Relaxed structures from a DFT study of interstitial Si at the C core of the basal 90° Shockley partial in SiC (P63mc)

They can include metastable forms and reference structures, such as a clean host or a free molecule. Learned potentials proposed many of the starting structures, and made any amorphous part.

The defect in the dipole's cell (C448Si449, charge +2), relaxed in r2SCAN:
897
Lattice="19.5527 -20.1928 -1.5565 17.7566 20.1928 1.5522 0 0 12.3107" pbc="T T T"
Si 8.951 -2.568 -0.08
C 17.563 -17.966 -0.016
Si 19.353 -17.339 -0.012
C 19.443 -15.448 -0.012
Si 15.933 -14.795 -0.012
Si 21.23 -14.817 -0.012
C 15.966 -12.908 -0.012
C 21.277 -12.917 -0.012
Si 14.204 -12.279 -0.011
Si 19.506 -12.286 -0.012
Si 24.841 -12.299 -0.015
C 14.206 -10.408 -0.012
C 19.52 -10.396 -0.011
C 24.861 -10.392 -0.012
Si 12.433 -9.799 -0.012
Si 17.744 -9.769 -0.011
Si 23.08 -9.752 -0.011
Si 28.43 -9.763 -0.013
C 12.422 -7.928 -0.018
C 17.728 -7.878 -0.01
C 23.078 -7.842 -0.009
C 28.441 -7.834 -0.008
Si 8.885 -7.347 -0.02
Si 14.187 -7.303 -0.014
Si 19.496 -7.244 -0.01
Si 24.859 -7.199 -0.008
Si 30.234 -7.212 -0.016
C 8.894 -5.48 -0.034
C 14.157 -5.429 -0.015
C 19.449 -5.354 -0.009
C 24.834 -5.286 -0.004
C 30.26 -5.292 -0.021
Si 10.674 -4.922 -0.022
Si 5.409 -4.792 -0.013
Si 15.902 -4.764 -0.011
Si 21.212 -4.708 -0.01
Si 32.08 -4.696 -0.012
Si 26.622 -4.625 0.029
C 10.696 -3.08 -0.032
C 5.492 -2.896 -0.009
C 15.818 -2.873 -0.009
C 21.103 -2.812 -0.012
C 32.158 -2.788 -0.018
Si 14.047 -2.282 -0.009
Si 3.766 -2.228 -0.006
Si 19.287 -2.202 -0.007
Si 24.655 -2.123 0.011
Si 30.372 -2.118 -0.029
C 13.887 -0.391 0.001
C 3.93 -0.33 -0.004
C 19.08 -0.315 -0.003
C 35.986 -0.305 -0.009
C 26.57 -2.686 0.085
Si 27.183 0.546 0.352
Si 9.694 -0.443 0.541
Si 25.072 0.54 1.416
C 20.21 -17.977 1.531
Si 22.013 -17.353 1.536
C 22.103 -15.459 1.53
C 16.796 -15.434 1.526
Si 18.575 -14.806 1.526
Si 23.9 -14.835 1.53
C 13.322 -12.885 1.528
C 18.618 -12.912 1.526
C 23.944 -12.927 1.527
Si 16.853 -12.284 1.526
Si 22.169 -12.288 1.527
C 11.549 -10.413 1.529
C 16.861 -10.402 1.527
C 22.188 -10.39 1.528
C 27.536 -10.406 1.527
Si 9.773 -9.808 1.528
Si 15.088 -9.785 1.528
Si 20.407 -9.761 1.528
Si 25.757 -9.751 1.528
C 9.77 -7.941 1.52
C 15.072 -7.904 1.528
C 20.395 -7.862 1.529
C 25.763 -7.83 1.53
Si 11.543 -7.345 1.528
Si 16.834 -7.265 1.53
Si 22.17 -7.225 1.53
Si 27.549 -7.191 1.535
C 11.535 -5.486 1.529
C 6.259 -5.439 1.525
C 16.789 -5.38 1.532
C 22.127 -5.33 1.531
C 27.558 -5.27 1.545
Si 8.028 -4.877 1.512
Si 13.283 -4.829 1.527
Si 18.542 -4.731 1.531
Si 23.899 -4.678 1.533
Si 29.384 -4.663 1.532
C 8.069 -2.998 1.486
C 13.242 -2.953 1.528
C 2.885 -2.856 1.539
C 18.435 -2.837 1.532
C 23.788 -2.781 1.534
C 29.451 -2.762 1.532
Si 11.492 -2.421 1.518
Si 6.367 -2.276 1.524
Si 16.638 -2.227 1.539
Si 21.952 -2.177 1.531
Si 33.109 -2.179 1.526
C 11.273 -0.563 1.458
C 1.314 -0.313 1.545
C 21.711 -0.293 1.528
C 33.34 -0.284 1.503
Si 19.909 0.329 1.538
Si 35.146 0.337 1.524
Si 29.923 0.4 1.517
C 3.319 2.202 1.546
C 8.703 2.179 1.534
C 14.376 2.159 1.548
C 19.73 2.22 1.54
C 24.913 2.386 1.55
Si 10.655 2.67 1.536
Si 5.131 2.823 1.542
Si 16.152 2.814 1.543
Si 21.47 2.87 1.539
Si 31.852 2.896 1.542
C 10.633 4.601 1.536
C 5.224 4.715 1.54
C 16.06 4.703 1.542
C 21.395 4.753 1.544
C 31.914 4.779 1.542
Si 7.029 5.332 1.526
Si 12.436 5.281 1.541
Si 17.832 5.353 1.542
Si 28.422 5.461 1.547
C 7.065 7.243 1.535
C 12.425 7.201 1.542
C 17.793 7.248 1.544
C 23.117 7.288 1.548
C 28.422 7.323 1.544
Si 10.644 7.847 1.54
Si 16.005 7.863 1.544
Si 21.339 7.892 1.545
Si 26.648 7.919 1.549
C 10.653 9.766 1.544
C 16.003 9.759 1.545
C 21.328 9.771 1.545
C 26.642 9.78 1.543
Si 14.225 10.395 1.545
Si 19.556 10.4 1.545
Si 24.867 10.39 1.544
C 14.25 12.303 1.547
C 19.573 12.292 1.545
C 24.868 12.262 1.541
Si 16.038 12.926 1.547
Si 21.348 12.908 1.544
C 16.093 14.822 1.548
C 21.392 14.794 1.545
Si 17.888 15.45 1.548
Si 16.245 17.992 1.549
Si 27.659 -2.104 1.599
C 6.433 -0.369 1.554
C 16.421 -0.341 1.557
Si 3.109 0.312 1.551
Si 14.602 0.268 1.58
C 30.077 2.288 1.555
Si 26.66 2.999 1.597
C 26.662 4.849 1.571
Si 23.143 5.41 1.551
C 17.996 17.348 1.551
C 28.151 -0.243 1.716
Si 8.098 0.388 1.668
C 8.897 -5.483 3.049
Si 8.921 -2.383 3.028
Si 24.691 -2.125 3.043
C 8.831 -0.55 3.01
C 30.793 -0.253 3.016
C 24.419 -0.239 3.001
Si 22.56 0.364 3.047
C 17.558 -17.965 3.063
Si 19.348 -17.337 3.067
C 19.439 -15.446 3.066
Si 15.942 -14.782 3.065
Si 21.226 -14.815 3.067
C 15.972 -12.9 3.066
C 21.274 -12.915 3.066
Si 14.206 -12.281 3.068
Si 19.504 -12.286 3.066
Si 24.841 -12.295 3.066
C 14.208 -10.41 3.068
C 19.519 -10.395 3.067
C 24.861 -10.389 3.067
Si 12.435 -9.804 3.068
Si 17.742 -9.77 3.067
Si 23.08 -9.75 3.067
Si 28.431 -9.759 3.068
C 12.427 -7.937 3.065
C 17.726 -7.879 3.069
C 23.078 -7.841 3.068
C 28.442 -7.831 3.075
Si 8.889 -7.346 3.059
Si 14.186 -7.301 3.069
Si 19.495 -7.244 3.068
Si 24.86 -7.2 3.069
Si 30.234 -7.211 3.076
C 14.154 -5.427 3.071
C 19.447 -5.354 3.07
C 24.837 -5.288 3.068
C 30.262 -5.292 3.083
Si 10.655 -4.876 3.064
Si 5.416 -4.787 3.069
Si 15.893 -4.758 3.071
Si 21.21 -4.71 3.069
Si 32.086 -4.703 3.074
Si 26.625 -4.627 3.074
C 10.656 -3.004 3.063
C 5.508 -2.889 3.072
C 15.795 -2.864 3.076
C 21.097 -2.816 3.069
C 32.175 -2.804 3.077
C 26.577 -2.69 3.074
Si 14.006 -2.27 3.083
Si 3.776 -2.229 3.083
Si 19.282 -2.202 3.072
Si 30.405 -2.123 3.069
C 13.686 -0.39 3.116
C 3.933 -0.331 3.109
C 19.069 -0.317 3.071
C 35.981 -0.303 3.073
Si 11.759 0.165 3.143
Si 0.48 0.325 3.09
Si 5.707 0.286 3.14
Si 17.268 0.307 3.082
Si 32.551 0.365 3.054
C 11.605 2.065 3.08
C 6.01 2.175 3.09
C 17.073 2.199 3.077
C 22.358 2.249 3.079
C 32.697 2.254 3.075
C 27.522 2.376 3.143
Si 7.844 2.829 3.087
Si 13.426 2.753 3.08
Si 18.827 2.844 3.076
Si 24.069 2.937 3.1
Si 34.474 2.872 3.074
Si 29.273 3.001 3.089
C 7.912 4.706 3.079
C 13.353 4.655 3.079
C 18.738 4.729 3.079
C 24.029 4.805 3.099
C 29.294 4.849 3.082
Si 9.736 5.279 3.079
Si 15.142 5.321 3.08
Si 20.497 5.378 3.082
Si 31.065 5.436 3.081
Si 25.779 5.451 3.106
C 9.749 7.205 3.08
C 15.111 7.227 3.081
C 20.46 7.266 3.083
C 25.767 7.315 3.092
Si 13.322 7.847 3.081
Si 7.968 7.869 3.079
Si 18.679 7.879 3.082
Si 23.991 7.91 3.087
Si 29.308 7.918 3.083
C 13.326 9.757 3.082
C 18.671 9.767 3.083
C 23.983 9.777 3.083
Si 11.55 10.413 3.082
Si 16.896 10.397 3.083
Si 22.21 10.398 3.083
C 11.567 12.338 3.086
C 16.919 12.297 3.084
C 22.219 12.281 3.083
Si 13.365 12.945 3.084
Si 18.699 12.921 3.084
Si 23.991 12.877 3.08
C 13.409 14.848 3.085
C 18.754 14.813 3.086
Si 20.538 15.439 3.086
Si 15.219 15.463 3.086
C 15.32 17.364 3.087
Si 18.899 17.983 3.092
Si 27.86 0.57 3.426
Si 8.417 0.255 4.546
Si 29.975 0.541 4.486
C 20.206 -17.975 4.605
Si 22.008 -17.347 4.612
C 22.099 -15.454 4.606
C 16.793 -15.435 4.604
Si 18.572 -14.806 4.605
Si 23.896 -14.831 4.606
C 13.319 -12.892 4.607
C 18.616 -12.912 4.605
C 23.941 -12.925 4.604
Si 16.852 -12.283 4.606
Si 22.167 -12.286 4.604
C 11.55 -10.414 4.607
C 16.86 -10.402 4.607
C 22.187 -10.388 4.605
C 27.536 -10.402 4.606
Si 9.774 -9.812 4.604
Si 15.087 -9.783 4.607
Si 20.407 -9.759 4.606
Si 25.757 -9.748 4.606
C 9.772 -7.949 4.596
C 15.071 -7.901 4.608
C 20.397 -7.86 4.606
C 25.761 -7.826 4.608
Si 11.541 -7.342 4.601
Si 16.833 -7.263 4.607
Si 22.173 -7.222 4.607
Si 27.545 -7.181 4.614
C 11.529 -5.482 4.599
C 6.265 -5.445 4.6
C 16.787 -5.378 4.609
C 22.134 -5.324 4.607
C 27.536 -5.246 4.624
Si 8.036 -4.869 4.589
Si 13.269 -4.816 4.609
Si 18.54 -4.73 4.609
Si 23.91 -4.671 4.606
Si 29.339 -4.614 4.609
C 8.088 -3.007 4.561
C 2.886 -2.857 4.62
C 13.211 -2.934 4.619
C 18.43 -2.837 4.61
C 23.822 -2.765 4.598
C 29.335 -2.635 4.604
Si 11.445 -2.395 4.646
Si 6.402 -2.278 4.612
Si 16.633 -2.224 4.612
Si 21.965 -2.175 4.601
Si 33.12 -2.18 4.607
C 1.333 -0.313 4.638
C 16.417 -0.337 4.61
C 21.716 -0.292 4.579
C 33.343 -0.285 4.604
Si 14.597 0.272 4.618
Si 19.911 0.33 4.597
Si 35.144 0.338 4.614
Si 25.121 0.395 4.593
C 8.766 2.125 4.576
C 3.335 2.201 4.639
C 14.387 2.165 4.61
C 19.726 2.221 4.612
C 24.957 2.288 4.629
C 30.129 2.387 4.62
Si 10.666 2.684 4.616
Si 16.157 2.818 4.612
Si 21.464 2.871 4.614
Si 31.884 2.938 4.616
C 10.643 4.615 4.617
C 5.231 4.71 4.631
C 16.064 4.707 4.616
C 21.393 4.754 4.62
C 26.659 4.836 4.647
C 31.932 4.806 4.618
Si 7.033 5.338 4.627
Si 12.442 5.288 4.619
Si 17.835 5.355 4.617
Si 23.138 5.422 4.626
Si 28.422 5.45 4.63
C 7.065 7.249 4.623
C 12.428 7.207 4.62
C 17.794 7.25 4.62
C 23.113 7.295 4.625
C 28.423 7.316 4.624
Si 10.647 7.853 4.618
Si 16.007 7.865 4.619
Si 21.337 7.896 4.622
Si 26.649 7.917 4.628
C 10.654 9.77 4.621
C 16.004 9.761 4.62
C 21.327 9.773 4.621
C 26.643 9.777 4.62
Si 14.226 10.398 4.62
Si 19.556 10.401 4.621
Si 24.868 10.39 4.621
C 14.249 12.307 4.622
C 19.574 12.294 4.623
C 24.87 12.262 4.617
Si 16.039 12.928 4.623
Si 21.349 12.91 4.622
C 16.093 14.824 4.624
C 21.396 14.798 4.623
Si 17.889 15.452 4.626
C 17.996 17.351 4.63
Si 16.244 17.993 4.628
Si 27.389 -2.075 4.666
C 6.607 -0.373 4.657
Si 3.143 0.311 4.664
Si 5.158 2.81 4.65
Si 26.664 2.98 4.67
C 26.898 -0.235 4.78
C 11.028 -0.567 4.859
C 9.519 -0.557 5.704
Si 8.995 -2.388 6.044
C 17.558 -17.965 6.138
Si 19.346 -17.335 6.141
C 19.438 -15.445 6.142
Si 15.932 -14.795 6.143
Si 21.223 -14.812 6.142
C 15.966 -12.908 6.144
C 21.273 -12.913 6.143
Si 14.204 -12.279 6.144
Si 19.504 -12.284 6.143
Si 24.842 -12.296 6.14
C 14.206 -10.409 6.145
C 19.519 -10.395 6.144
C 24.862 -10.389 6.144
Si 12.433 -9.799 6.146
Si 17.743 -9.768 6.145
Si 23.081 -9.75 6.144
Si 28.432 -9.758 6.144
C 12.422 -7.928 6.145
C 17.728 -7.877 6.145
C 23.078 -7.841 6.146
C 28.442 -7.83 6.148
Si 8.889 -7.359 6.133
Si 14.183 -7.294 6.147
Si 19.496 -7.243 6.145
Si 24.859 -7.198 6.147
Si 30.234 -7.21 6.14
C 8.901 -5.51 6.117
C 19.449 -5.353 6.145
C 30.26 -5.292 6.135
Si 10.66 -4.904 6.149
Si 5.412 -4.803 6.137
Si 15.893 -4.757 6.149
Si 21.212 -4.708 6.145
Si 32.08 -4.696 6.143
C 5.497 -2.913 6.133
C 21.103 -2.811 6.141
C 32.157 -2.788 6.137
Si 19.287 -2.2 6.144
Si 30.372 -2.118 6.126
C 19.08 -0.314 6.141
C 24.26 -0.26 6.104
C 35.989 -0.304 6.148
C 30.632 -0.222 6.079
Si 17.268 0.309 6.146
Si 22.503 0.358 6.129
Si 32.489 0.372 6.123
C 11.688 2.113 6.143
Si 7.936 2.757 6.148
Si 13.468 2.789 6.148
C 14.149 -5.417 6.151
C 24.834 -5.285 6.151
Si 26.622 -4.624 6.184
C 10.673 -3.074 6.165
C 15.8 -2.865 6.154
C 26.57 -2.686 6.24
Si 14.02 -2.264 6.157
Si 3.789 -2.231 6.16
Si 24.656 -2.123 6.165
C 13.813 -0.375 6.171
C 4.04 -0.336 6.21
Si 12.017 0.219 6.212
Si 0.477 0.327 6.164
C 6.078 2.156 6.192
C 17.072 2.201 6.152
C 22.349 2.249 6.15
C 32.685 2.255 6.153
C 27.511 2.357 6.221
Si 18.828 2.843 6.153
Si 24.065 2.94 6.151
Si 34.468 2.87 6.154
Si 29.264 2.954 6.174
C 7.94 4.669 6.155
C 13.378 4.682 6.155
C 18.739 4.73 6.157
C 24.027 4.806 6.158
C 29.288 4.821 6.168
Si 9.75 5.29 6.156
Si 15.157 5.335 6.155
Si 20.498 5.377 6.159
Si 25.779 5.448 6.179
Si 31.059 5.426 6.159
C 9.751 7.214 6.157
C 15.12 7.236 6.158
C 20.461 7.265 6.16
C 25.767 7.313 6.168
Si 7.971 7.877 6.159
Si 13.33 7.856 6.156
Si 18.68 7.88 6.159
Si 23.991 7.909 6.164
Si 29.308 7.918 6.161
C 13.331 9.761 6.159
C 18.671 9.768 6.16
C 23.983 9.776 6.16
Si 11.553 10.411 6.161
Si 16.896 10.398 6.16
Si 22.21 10.397 6.16
C 11.573 12.329 6.164
C 16.918 12.297 6.162
C 22.22 12.279 6.159
Si 13.368 12.943 6.164
Si 18.699 12.921 6.162
Si 23.993 12.876 6.156
C 13.415 14.845 6.166
C 18.753 14.813 6.163
Si 20.538 15.438 6.164
Si 15.222 15.462 6.165
C 15.327 17.362 6.167
Si 18.903 17.983 6.173
Si 5.909 0.258 6.258
Si 27.182 0.546 6.507
Si 9.471 0.218 7.432
Si 8.034 -4.881 7.633
C 8.075 -3.032 7.563
Si 25.071 0.54 7.572
C 8.975 2.112 7.612
C 20.203 -17.975 7.678
Si 22.005 -17.347 7.677
C 22.098 -15.454 7.679
C 16.795 -15.434 7.681
Si 18.573 -14.805 7.681
Si 23.895 -14.83 7.673
C 13.322 -12.886 7.684
C 18.617 -12.912 7.682
C 23.941 -12.925 7.678
Si 16.852 -12.283 7.682
Si 22.167 -12.286 7.681
C 11.549 -10.415 7.685
C 16.861 -10.402 7.682
C 22.187 -10.389 7.683
C 27.537 -10.404 7.682
Si 9.774 -9.809 7.685
Si 15.088 -9.784 7.683
Si 20.407 -9.76 7.683
Si 25.758 -9.75 7.683
C 9.771 -7.945 7.678
C 15.074 -7.903 7.682
C 20.396 -7.862 7.684
C 25.763 -7.829 7.686
Si 11.54 -7.337 7.688
Si 16.835 -7.264 7.683
Si 22.171 -7.225 7.684
Si 27.549 -7.19 7.691
C 11.526 -5.476 7.693
C 6.259 -5.449 7.677
C 16.791 -5.379 7.684
C 22.128 -5.33 7.685
C 27.558 -5.269 7.701
Si 13.263 -4.801 7.687
Si 18.545 -4.731 7.684
Si 23.899 -4.678 7.688
Si 29.384 -4.663 7.688
C 2.887 -2.865 7.692
C 13.199 -2.909 7.698
C 18.441 -2.837 7.684
C 23.789 -2.781 7.688
C 29.451 -2.762 7.687
Si 6.373 -2.355 7.68
Si 11.433 -2.321 7.686
Si 16.646 -2.223 7.687
Si 21.954 -2.177 7.684
Si 33.107 -2.18 7.681
C 1.329 -0.314 7.698
C 16.446 -0.336 7.692
C 21.711 -0.292 7.68
C 33.336 -0.284 7.656
Si 3.135 0.311 7.709
Si 14.645 0.284 7.702
Si 19.91 0.33 7.686
Si 35.139 0.338 7.675
Si 29.922 0.4 7.672
C 3.33 2.203 7.702
C 14.397 2.175 7.695
C 19.728 2.221 7.692
C 30.076 2.288 7.71
C 24.913 2.386 7.705
Si 5.156 2.812 7.7
Si 10.764 2.766 7.68
Si 16.164 2.824 7.694
Si 21.469 2.871 7.693
Si 31.851 2.896 7.697
C 5.23 4.712 7.696
C 10.687 4.664 7.693
C 16.069 4.713 7.696
C 21.395 4.753 7.699
C 26.661 4.849 7.727
C 31.913 4.778 7.697
Si 7.038 5.33 7.681
Si 12.469 5.317 7.696
Si 17.838 5.358 7.696
Si 23.143 5.41 7.705
Si 28.422 5.461 7.703
C 7.066 7.244 7.692
C 12.44 7.225 7.697
C 17.797 7.252 7.698
C 23.117 7.287 7.703
C 28.423 7.322 7.699
Si 10.651 7.854 7.697
Si 16.01 7.869 7.698
Si 21.339 7.892 7.7
Si 26.648 7.918 7.705
C 10.655 9.771 7.7
C 16.005 9.763 7.699
C 21.328 9.771 7.699
C 26.643 9.778 7.699
Si 14.227 10.398 7.7
Si 19.556 10.399 7.699
Si 24.866 10.388 7.698
C 14.25 12.306 7.702
C 19.573 12.291 7.7
C 24.868 12.257 7.695
Si 16.039 12.927 7.702
Si 21.347 12.905 7.699
C 16.094 14.822 7.703
C 21.392 14.789 7.699
Si 17.889 15.45 7.704
C 17.997 17.348 7.708
Si 16.246 17.992 7.705
Si 27.659 -2.104 7.755
C 11.229 -0.429 7.754
Si 26.66 2.999 7.752
C 6.737 -0.513 7.873
C 28.15 -0.243 7.871
C 8.238 -0.513 8.585
Si 8.821 -2.343 9.091
Si 7.923 2.747 9.147
C 17.557 -17.966 9.217
Si 19.347 -17.337 9.218
C 19.438 -15.446 9.22
Si 15.942 -14.783 9.221
Si 21.225 -14.815 9.219
C 15.972 -12.901 9.222
C 21.274 -12.915 9.22
Si 14.206 -12.281 9.223
Si 19.505 -12.286 9.221
Si 24.843 -12.3 9.215
C 14.208 -10.411 9.223
C 19.519 -10.396 9.222
C 24.863 -10.392 9.221
Si 12.435 -9.803 9.222
Si 17.743 -9.771 9.222
Si 23.081 -9.752 9.222
Si 28.431 -9.761 9.223
C 12.428 -7.937 9.218
C 17.728 -7.879 9.222
C 23.078 -7.842 9.223
C 28.442 -7.832 9.231
Si 8.886 -7.344 9.211
Si 14.187 -7.298 9.218
Si 19.496 -7.245 9.223
Si 24.86 -7.2 9.224
Si 30.234 -7.211 9.232
C 8.886 -5.48 9.194
C 14.157 -5.421 9.216
C 19.449 -5.355 9.224
C 24.836 -5.289 9.224
C 30.261 -5.293 9.239
Si 5.409 -4.81 9.224
Si 10.63 -4.846 9.205
Si 15.9 -4.758 9.222
Si 21.212 -4.71 9.224
Si 32.085 -4.703 9.229
Si 26.624 -4.627 9.229
C 5.498 -2.928 9.233
C 10.587 -2.948 9.207
C 15.813 -2.865 9.225
C 21.101 -2.816 9.223
C 32.174 -2.804 9.232
C 26.576 -2.69 9.229
Si 14.038 -2.259 9.224
Si 3.778 -2.243 9.231
Si 19.289 -2.202 9.224
Si 24.69 -2.125 9.198
Si 30.404 -2.123 9.225
C 13.83 -0.37 9.25
C 19.079 -0.317 9.221
C 30.791 -0.253 9.171
C 35.973 -0.303 9.22
C 24.417 -0.239 9.156
Si 12.023 0.224 9.239
Si 0.467 0.326 9.23
Si 17.285 0.31 9.227
Si 22.558 0.364 9.203
Si 32.549 0.365 9.208
C 6.048 2.144 9.218
C 11.689 2.113 9.238
C 17.076 2.202 9.233
C 22.356 2.249 9.234
C 32.696 2.254 9.231
Si 13.473 2.79 9.241
Si 18.83 2.846 9.232
Si 34.472 2.873 9.229
Si 29.273 3.001 9.244
C 7.939 4.659 9.196
C 13.38 4.682 9.236
C 18.74 4.732 9.236
C 29.294 4.849 9.237
Si 9.751 5.282 9.226
Si 15.159 5.337 9.237
Si 20.498 5.378 9.237
Si 31.065 5.435 9.236
C 9.751 7.208 9.235
C 15.12 7.237 9.238
C 20.462 7.266 9.239
C 25.767 7.315 9.248
Si 7.971 7.872 9.231
Si 13.33 7.857 9.239
Si 18.68 7.88 9.238
Si 23.991 7.909 9.242
Si 29.308 7.917 9.239
C 13.329 9.763 9.24
C 18.671 9.767 9.238
C 23.983 9.776 9.238
Si 11.551 10.414 9.24
Si 16.896 10.397 9.239
Si 22.209 10.395 9.238
C 11.567 12.339 9.242
C 16.918 12.296 9.24
C 22.218 12.276 9.237
Si 13.365 12.945 9.24
Si 18.698 12.919 9.24
Si 23.99 12.873 9.233
C 13.409 14.848 9.24
C 18.753 14.81 9.241
Si 20.537 15.432 9.239
Si 15.218 15.463 9.241
C 15.318 17.363 9.241
Si 18.904 17.981 9.245
C 3.959 -0.342 9.252
Si 5.756 0.249 9.27
C 27.521 2.376 9.299
Si 24.068 2.936 9.255
C 24.028 4.804 9.255
Si 25.779 5.45 9.261
Si 27.859 0.57 9.581
Si 8.337 0.247 10.326
Si 29.975 0.541 10.642
Si 11.541 -7.338 10.746
C 11.529 -5.473 10.734
Si 8.022 -4.872 10.723
C 8.064 -2.991 10.69
Si 11.48 -2.414 10.737
C 21.715 -0.293 10.737
Si 25.119 0.395 10.749
C 8.758 2.102 10.695
Si 7.037 5.318 10.746
C 20.207 -17.977 10.756
Si 22.008 -17.35 10.756
C 22.101 -15.457 10.757
C 16.795 -15.436 10.76
Si 18.574 -14.808 10.761
Si 23.898 -14.833 10.751
C 13.319 -12.891 10.762
C 18.618 -12.914 10.761
C 23.943 -12.927 10.755
Si 16.854 -12.284 10.762
Si 22.169 -12.288 10.759
C 11.548 -10.412 10.761
C 16.861 -10.402 10.762
C 22.188 -10.39 10.761
C 27.536 -10.409 10.758
Si 9.773 -9.807 10.76
Si 15.088 -9.784 10.76
Si 20.408 -9.76 10.761
Si 25.757 -9.751 10.76
C 9.769 -7.939 10.752
C 15.074 -7.903 10.758
C 20.397 -7.86 10.762
C 25.761 -7.829 10.764
Si 16.836 -7.265 10.76
Si 22.173 -7.223 10.762
Si 27.544 -7.183 10.769
C 6.259 -5.449 10.761
C 16.792 -5.381 10.761
C 22.134 -5.325 10.763
C 27.536 -5.247 10.78
Si 13.28 -4.824 10.754
Si 18.545 -4.732 10.762
Si 23.91 -4.671 10.762
Si 29.339 -4.614 10.764
C 2.879 -2.864 10.767
C 13.235 -2.942 10.754
C 18.442 -2.839 10.763
C 23.822 -2.765 10.754
C 29.335 -2.636 10.76
Si 6.373 -2.282 10.769
Si 16.652 -2.226 10.764
Si 21.965 -2.175 10.757
Si 33.12 -2.18 10.762
Si 27.388 -2.075 10.822
C 11.302 -0.525 10.785
C 6.608 -0.388 10.828
C 1.306 -0.314 10.769
C 16.463 -0.338 10.768
C 33.342 -0.285 10.759
Si 3.099 0.313 10.773
Si 14.675 0.282 10.771
Si 19.909 0.329 10.756
Si 35.142 0.337 10.766
C 3.322 2.203 10.768
C 14.401 2.171 10.78
C 19.725 2.22 10.77
C 24.957 2.288 10.785
C 30.129 2.386 10.776
Si 10.683 2.671 10.755
Si 5.146 2.817 10.755
Si 16.168 2.824 10.776
Si 21.463 2.87 10.771
Si 31.884 2.937 10.773
Si 26.663 2.98 10.826
C 10.646 4.606 10.769
C 5.228 4.711 10.762
C 16.069 4.711 10.776
C 21.392 4.754 10.776
C 26.659 4.836 10.802
C 31.932 4.806 10.774
Si 12.445 5.288 10.772
Si 17.838 5.357 10.776
Si 23.137 5.422 10.782
Si 28.422 5.45 10.786
C 7.067 7.235 10.764
C 12.428 7.207 10.774
C 17.796 7.251 10.777
C 23.113 7.295 10.781
C 28.422 7.315 10.779
Si 10.646 7.849 10.775
Si 16.009 7.867 10.777
Si 21.337 7.895 10.778
Si 26.649 7.918 10.784
C 10.654 9.768 10.778
C 16.004 9.762 10.778
C 21.327 9.772 10.777
C 26.643 9.778 10.777
Si 14.226 10.398 10.779
Si 19.555 10.399 10.778
Si 24.867 10.389 10.776
C 14.249 12.306 10.78
C 19.571 12.29 10.778
C 24.869 12.262 10.773
Si 16.038 12.927 10.779
Si 21.346 12.902 10.777
C 16.092 14.823 10.779
C 21.389 14.785 10.778
Si 17.887 15.45 10.779
C 17.993 17.348 10.78
Si 16.241 17.992 10.779
C 26.897 -0.235 10.935
C 9.883 -0.377 11.117
C 30.634 -0.222 12.235
C 24.259 -0.26 12.26
Si 12.135 0.201 12.306
Si 0.472 0.325 12.312
Si 5.718 0.293 12.302
Si 17.27 0.306 12.319
Si 22.502 0.358 12.286
Si 32.492 0.372 12.28
C 11.658 2.071 12.308
C 6.003 2.173 12.303
C 17.072 2.198 12.317
C 22.349 2.249 12.306
C 32.687 2.254 12.309
Si 7.846 2.766 12.255
Si 13.453 2.782 12.314
Si 18.828 2.842 12.313
Si 24.065 2.94 12.307
Si 34.471 2.869 12.311
Si 29.265 2.954 12.33
C 7.919 4.667 12.286
C 13.365 4.67 12.313
C 18.739 4.728 12.315
C 24.027 4.806 12.314
C 29.288 4.821 12.323
Si 9.735 5.268 12.303
Si 15.15 5.329 12.314
Si 20.498 5.376 12.316
Si 25.779 5.448 12.335
Si 31.059 5.426 12.315
C 9.748 7.199 12.311
C 15.115 7.231 12.314
C 20.461 7.265 12.317
C 25.767 7.313 12.324
Si 13.324 7.846 12.315
Si 7.969 7.866 12.307
Si 18.679 7.879 12.317
Si 23.991 7.909 12.32
Si 29.308 7.919 12.316
C 13.328 9.754 12.317
C 18.67 9.766 12.317
C 23.983 9.777 12.316
Si 11.552 10.408 12.317
Si 16.895 10.396 12.317
Si 22.21 10.396 12.316
C 11.573 12.327 12.319
C 16.917 12.296 12.318
C 22.218 12.278 12.316
Si 13.367 12.942 12.32
Si 18.698 12.919 12.317
Si 23.991 12.873 12.314
C 13.415 14.844 12.322
C 18.751 14.81 12.318
Si 20.534 15.433 12.317
Si 15.222 15.462 12.32
C 15.326 17.362 12.321
Si 18.896 17.981 12.32
C 27.511 2.357 12.377
